Relaxed crystal structures

Sr2CrOsO6 (Pmma), relaxed in r2SCAN+U:
{"group": "Pmma", "cell": {"a": 7.787, "b": 5.512, "c": 5.556}, "sites": [["Sr", "2e", 0.25, 0, 0.4972], ["Sr", "2f", 0.25, 0.5, 0.9972], ["Cr", "2a", 0, 0, 0], ["Os", "2d", 0, 0.5, 0.5], ["O", "2e", 0.25, 0, 0.0424], ["O", "2f", 0.25, 0.5, 0.4553], ["O", "8l", 0.0214, 0.2523, 0.7473]]}

Sr2CrRuO6 (Pmma), relaxed in r2SCAN+U:
{"group": "Pmma", "cell": {"a": 7.811, "b": 5.475, "c": 5.515}, "sites": [["Sr", "2e", 0.25, 0, 0.4968], ["Sr", "2f", 0.25, 0.5, 0.9973], ["Cr", "2a", 0, 0, 0], ["Ru", "2d", 0, 0.5, 0.5], ["O", "2e", 0.25, 0, 0.0368], ["O", "2f", 0.25, 0.5, 0.4551], ["O", "8l", 0.0194, 0.2521, 0.7472]]}

Ba2CrOsO6 (P-6m2), relaxed in HSE06:
{"group": "P-6m2", "cell": {"a": 5.732, "c": 9.546}, "sites": [["Ba", "2g", 0, 0, 0.2157], ["Ba", "1c", "1/3", "2/3", 0], ["Ba", "1f", "2/3", "1/3", 0.5], ["Cr", "2i", "2/3", "1/3", 0.1318], ["Os", "2h", "1/3", "2/3", 0.3592], ["O", "3j", 0.8164, 0.1836, 0], ["O", "3k", 0.1845, 0.8155, 0.5], ["O", "6n", 0.497, 0.503, 0.2506]]}

Ba2CrOsO6 (P63/mmc), relaxed in r2SCAN+U:
{"group": "P6_3/mmc", "cell": {"a": 5.696, "c": 18.747}, "sites": [["Ba", "2a", 0, 0, 0], ["Ba", "4f", "1/3", "2/3", 0.1203], ["Ba", "2d", "2/3", "1/3", 0.25], ["Os", "4e", 0, 0, 0.1804], ["Cr", "4f", "2/3", "1/3", 0.0576], ["O", "6g", 0.5, 0, 0], ["O", "12k", 0.8349, 0.6698, 0.1244], ["O", "6h", 0.1556, 0.3112, 0.25]]}

Ba2CrOsO6 (P-6m2), relaxed in r2SCAN+U:
{"group": "P-6m2", "cell": {"a": 5.742, "c": 19.012}, "sites": [["Ba", "1c", "1/3", "2/3", 0], ["Ba", "2g", 0, 0, 0.1097], ["Ba", "2i", "2/3", "1/3", 0.2444], ["Ba", "2g", 0, 0, 0.3602], ["Ba", "1d", "1/3", "2/3", 0.5], ["Cr", "2i", "2/3", "1/3", 0.0664], ["Os", "2h", "1/3", "2/3", 0.182], ["Cr", "2h", "1/3", "2/3", 0.3189], ["Os", "2i", "2/3", "1/3", 0.4317], ["O", "3j", 0.8167, 0.1833, 0], ["O", "6n", 0.4978, 0.5022, 0.126], ["O", "6n", 0.1833, 0.8167, 0.2519], ["O", "6n", 0.5026, 0.4974, 0.3764], ["O", "3k", 0.8207, 0.1793, 0.5]]}

Ba2CrOsO6 (P-3m1), relaxed in r2SCAN+U:
{"group": "P-3m1", "cell": {"a": 5.715, "c": 13.999}, "sites": [["Ba", "2c", 0, 0, 0.251], ["Ba", "2d", "1/3", "2/3", 0.0915], ["Ba", "2d", "1/3", "2/3", 0.4079], ["Cr", "1a", 0, 0, 0], ["Cr", "2d", "1/3", "2/3", 0.655], ["Os", "1b", 0, 0, 0.5], ["Os", "2d", "1/3", "2/3", 0.8429], ["O", "6i", 0.1639, 0.8361, 0.58], ["O", "6i", 0.1666, 0.8334, 0.9197], ["O", "6i", 0.4841, 0.5159, 0.7505]]}
